Relaxed surfaces of Cs2ZnBr4 (Pnma)

Miller indices refer to the conventional cell with roughly a = 10.1 Å, b = 7.7 Å, c = 13.3 Å. A slab's termination, or an adsorbate's site, needn't be the most stable one. Unless it was free, the lattice is the bulk crystal's, which may come from another functional.

A (001) slab (16 Br, 8 Cs and 4 Zn atoms), relaxed in r2SCAN+rVV10:
28
Lattice="7.6276 0 0 0 10.1678 0 0 0 27.4114" pbc="T T F"
Cs 1.907 4.731 8.14
Br 0.063 1.706 8.353
Br 3.751 1.706 8.353
Br 5.721 5.114 9.003
Br 1.907 8.185 9.073
Zn 5.721 2.696 9.257
Cs 5.721 8.948 9.382
Zn 1.907 7.475 11.356
Br 5.721 1.951 11.593
Cs 1.907 1.399 11.734
Br 1.907 5.091 11.718
Br 3.821 8.418 12.469
Br 7.621 8.418 12.469
Cs 5.721 5.34 12.621
Cs 5.721 0.256 14.79
Br 3.821 3.334 14.943
Br 7.621 3.334 14.943
Br 1.907 0.007 15.693
Cs 1.907 6.483 15.677
Br 5.721 7.035 15.818
Zn 1.907 2.392 16.055
Cs 5.721 3.864 18.029
Zn 5.721 7.78 18.154
Br 1.907 3.101 18.338
Br 5.721 0.03 18.409
Br 0.063 6.79 19.058
Br 3.751 6.79 19.058
Cs 1.907 9.815 19.271

A (010) slab (32 Br, 16 Cs and 8 Zn atoms), relaxed in r2SCAN+rVV10 with the first 24 atoms held:
56
Lattice="10.1678 0 0 0 13.2684 0 0 0 31.7374" pbc="T T F"
Zn 7.515 1.047 13.962
Cs 1.4 1.366 13.962
Br 5.132 1.409 13.962
Br 0.048 5.225 13.962
Cs 6.484 5.268 13.962
Zn 2.431 5.587 13.962
Br 3.163 7.875 13.962
Cs 9.899 8.833 13.962
Cs 4.815 11.07 13.962
Br 8.247 12.027 13.962
Br 6.793 8.681 15.818
Br 1.709 11.221 15.818
Br 8.459 2.047 15.92
Br 3.375 4.587 15.92
Br 1.921 1.241 17.776
Cs 5.352 2.199 17.776
Cs 0.269 4.436 17.776
Br 7.005 5.393 17.776
Zn 7.737 7.681 17.776
Cs 3.684 8 17.776
Br 10.119 8.043 17.776
Br 5.036 11.86 17.776
Cs 8.768 11.903 17.776
Zn 2.653 12.222 17.776
Br 6.867 8.866 8.287
Br 1.783 11.037 8.287
Zn 7.719 7.653 10.113
Zn 2.635 12.25 10.113
Br 1.908 1.286 10.151
Br 6.992 5.348 10.151
Cs 3.689 8.488 10.2
Cs 8.773 11.415 10.2
Cs 5.289 2.246 10.29
Cs 0.205 4.388 10.29
Br 10.126 7.88 10.398
Br 5.042 12.023 10.398
Br 8.442 1.927 11.91
Br 3.358 4.707 11.91
Br 6.79 8.608 12.155
Br 1.706 11.294 12.155
Br 8.462 1.974 19.583
Br 3.378 4.66 19.583
Br 6.81 8.562 19.828
Br 1.726 11.341 19.828
Br 5.126 1.246 21.34
Br 0.042 5.389 21.34
Cs 9.963 8.88 21.448
Cs 4.879 11.022 21.448
Cs 1.395 1.853 21.537
Cs 6.479 4.781 21.537
Zn 7.533 1.019 21.624
Zn 2.449 5.615 21.624
Br 3.176 7.92 21.586
Br 8.26 11.982 21.586
Br 8.384 2.232 23.451
Br 3.301 4.402 23.451

A (210) slab (48 Br, 24 Cs and 12 Zn atoms), relaxed in r2SCAN+rVV10 with the first 28 atoms held:
84
Lattice="13.2684 0 0 0 18.3331 0 0 0 30.5144" pbc="T T F"
Br 5.393 6.514 13.683
Br 1.241 15.681 13.683
Br 2.047 4.164 13.864
Br 4.587 13.33 13.864
Cs 8.833 1.736 13.976
Cs 11.07 10.902 13.976
Br 5.225 1.56 14.24
Br 1.409 10.727 14.24
Zn 7.681 6.109 14.292
Zn 12.222 15.275 14.292
Br 8.681 8.261 14.592
Br 11.221 17.428 14.592
Cs 11.903 5.537 15.15
Cs 8 14.703 15.15
Cs 1.366 0.81 15.365
Cs 5.268 9.977 15.365
Br 2.047 7.252 15.922
Br 4.587 16.419 15.922
Zn 5.587 0.238 16.223
Zn 1.047 9.405 16.223
Br 8.043 4.787 16.275
Br 11.86 13.954 16.275
Cs 4.436 4.611 16.538
Cs 2.199 13.778 16.538
Br 11.221 2.183 16.651
Br 8.681 11.35 16.651
Br 12.027 8.999 16.832
Br 7.875 18.166 16.832
Br 10.496 7.852 8.397
Br 9.406 17.019 8.397
Br 5.61 0.021 9.36
Br 1.024 9.188 9.36
Cs 11.197 4.721 9.793
Cs 8.706 13.887 9.793
Zn 12 8.937 9.909
Zn 7.902 18.104 9.909
Br 1.545 4.445 10.074
Br 5.089 13.612 10.074
Br 8.826 1.961 10.367
Br 11.077 11.128 10.367
Cs 5.102 3.202 11.085
Cs 8.152 8.593 11.077
Cs 1.532 12.369 11.085
Cs 11.751 17.76 11.077
Br 2.017 0.846 11.621
Br 4.618 10.013 11.621
Zn 1.108 3.044 11.959
Zn 5.526 12.211 11.959
Br 11.808 7.683 12.058
Br 8.094 16.85 12.058
Cs 2.145 7.441 12.253
Cs 4.489 16.608 12.253
Br 8.614 5.03 12.363
Br 11.288 14.197 12.363
Br 12.064 2.734 12.606
Br 7.838 11.901 12.606
Br 1.204 3.613 17.909
Br 5.43 12.78 17.909
Br 4.654 1.317 18.151
Br 1.98 10.483 18.151
Cs 8.779 8.072 18.262
Cs 11.123 17.239 18.262
Br 5.174 7.83 18.457
Br 1.46 16.997 18.457
Zn 12.161 3.303 18.555
Zn 7.742 12.47 18.555
Br 11.252 5.501 18.893
Br 8.651 14.667 18.893
Cs 8.166 3.145 19.429
Cs 1.517 6.92 19.437
Cs 11.736 12.311 19.429
Cs 5.117 16.087 19.437
Br 4.442 4.386 20.148
Br 2.192 13.553 20.148
Br 11.723 1.902 20.441
Br 8.179 11.069 20.441
Zn 5.366 6.576 20.605
Zn 1.268 15.743 20.605
Cs 2.071 1.626 20.722
Cs 4.563 10.793 20.722
Br 7.658 6.326 21.154
Br 12.245 15.493 21.154
Br 3.862 7.662 22.118
Br 2.772 16.828 22.118

A (102) slab (32 Br, 16 Cs and 8 Zn atoms), relaxed in r2SCAN+rVV10 with the first 22 atoms held:
56
Lattice="7.6276 0 0 0 24.2814 0 0 0 28.2498" pbc="T T F"
Zn 5.721 18.56 11.92
Br 3.865 13.216 12.128
Br 7.576 13.216 12.128
Cs 1.907 21 12.137
Br 5.721 2.815 12.5
Br 5.721 20.753 12.919
Cs 1.907 2.199 13.041
Cs 1.907 16.192 13.256
Br 5.721 16.697 13.436
Cs 1.907 9.802 13.746
Br 1.907 5.596 14.115
Br 5.721 10.17 14.135
Cs 5.721 5.964 14.504
Br 1.907 23.351 14.814
Cs 5.721 23.855 14.994
Cs 5.721 13.567 15.208
Br 1.907 19.294 15.331
Br 1.907 12.951 15.749
Br 0.051 2.55 16.122
Br 3.763 2.55 16.122
Cs 5.721 19.047 16.113
Zn 1.907 21.488 16.33
Br 5.721 1.834 8.516
Cs 1.907 1.165 8.582
Br 1.907 14.65 9.069
Cs 5.721 5.102 9.768
Cs 5.721 15.398 9.834
Br 1.907 10.656 9.971
Br 1.907 4.44 10.161
Cs 5.721 10.561 10.567
Br 0.078 18.255 10.619
Br 3.736 18.255 10.619
Zn 1.907 12.938 10.696
Zn 5.721 1.033 10.826
Br 0.048 24.01 11.181
Br 3.766 24.01 11.181
Br 3.901 7.546 11.535
Br 7.54 7.546 11.535
Zn 1.907 6.258 11.793
Zn 5.721 9.508 16.457
Br 0.087 8.22 16.715
Br 3.727 8.22 16.715
Br 3.862 16.037 17.068
Br 7.579 16.037 17.068
Zn 1.907 14.733 17.424
Zn 5.721 2.828 17.553
Br 3.892 21.793 17.631
Br 7.55 21.793 17.631
Cs 1.907 5.205 17.683
Br 5.721 11.325 18.089
Br 5.721 5.11 18.279
Cs 1.907 0.368 18.416
Cs 1.907 10.664 18.482
Br 5.721 1.116 19.181
Br 1.907 13.932 19.734
Cs 5.721 14.601 19.668

A (011) slab (32 Br, 16 Cs and 8 Zn atoms), relaxed in r2SCAN+rVV10 with the first 28 atoms held:
56
Lattice="10.1678 0 0 0 15.3046 0 0 0 28.4907" pbc="T T F"
Br 0.048 7.381 11.89
Cs 6.484 7.419 11.911
Br 5.036 15.034 11.89
Cs 8.768 15.071 11.911
Br 8.459 3.65 12.004
Br 6.793 11.302 12.004
Zn 2.653 0.043 12.07
Zn 2.431 7.695 12.07
Br 1.921 2.026 13.211
Br 3.163 9.679 13.211
Br 3.375 5.852 13.269
Br 1.709 13.504 13.269
Cs 5.352 2.856 13.688
Cs 9.899 10.509 13.688
Cs 0.269 4.796 14.803
Cs 4.815 12.448 14.803
Br 8.459 1.8 15.221
Br 6.793 9.453 15.221
Br 7.005 5.626 15.28
Br 8.247 13.278 15.28
Zn 7.737 7.609 16.42
Zn 7.515 15.262 16.42
Br 3.375 4.002 16.487
Br 1.709 11.655 16.487
Cs 1.4 0.234 16.579
Br 5.132 0.271 16.601
Cs 3.684 7.886 16.579
Br 10.119 7.923 16.601
Cs 4.969 0.84 8.359
Cs 0.115 8.492 8.359
Br 8.546 5.539 8.587
Br 6.705 13.191 8.587
Br 8.32 1.663 8.747
Br 6.932 9.315 8.747
Zn 7.572 3.692 9.746
Zn 7.679 11.345 9.746
Br 1.789 0.144 9.825
Br 3.295 7.796 9.825
Br 5.172 3.937 10.046
Br 10.08 11.589 10.046
Cs 1.422 4.109 10.264
Cs 3.662 11.761 10.264
Cs 6.506 3.544 18.226
Cs 8.746 11.196 18.226
Br 0.088 3.716 18.445
Br 4.996 11.368 18.445
Zn 2.488 3.96 18.745
Br 6.873 7.508 18.666
Zn 2.595 11.612 18.745
Br 8.379 15.16 18.666
Br 3.236 5.989 19.744
Br 1.848 13.642 19.744
Br 3.463 2.113 19.904
Br 1.621 9.766 19.904
Cs 10.053 6.812 20.132
Cs 5.198 14.465 20.132
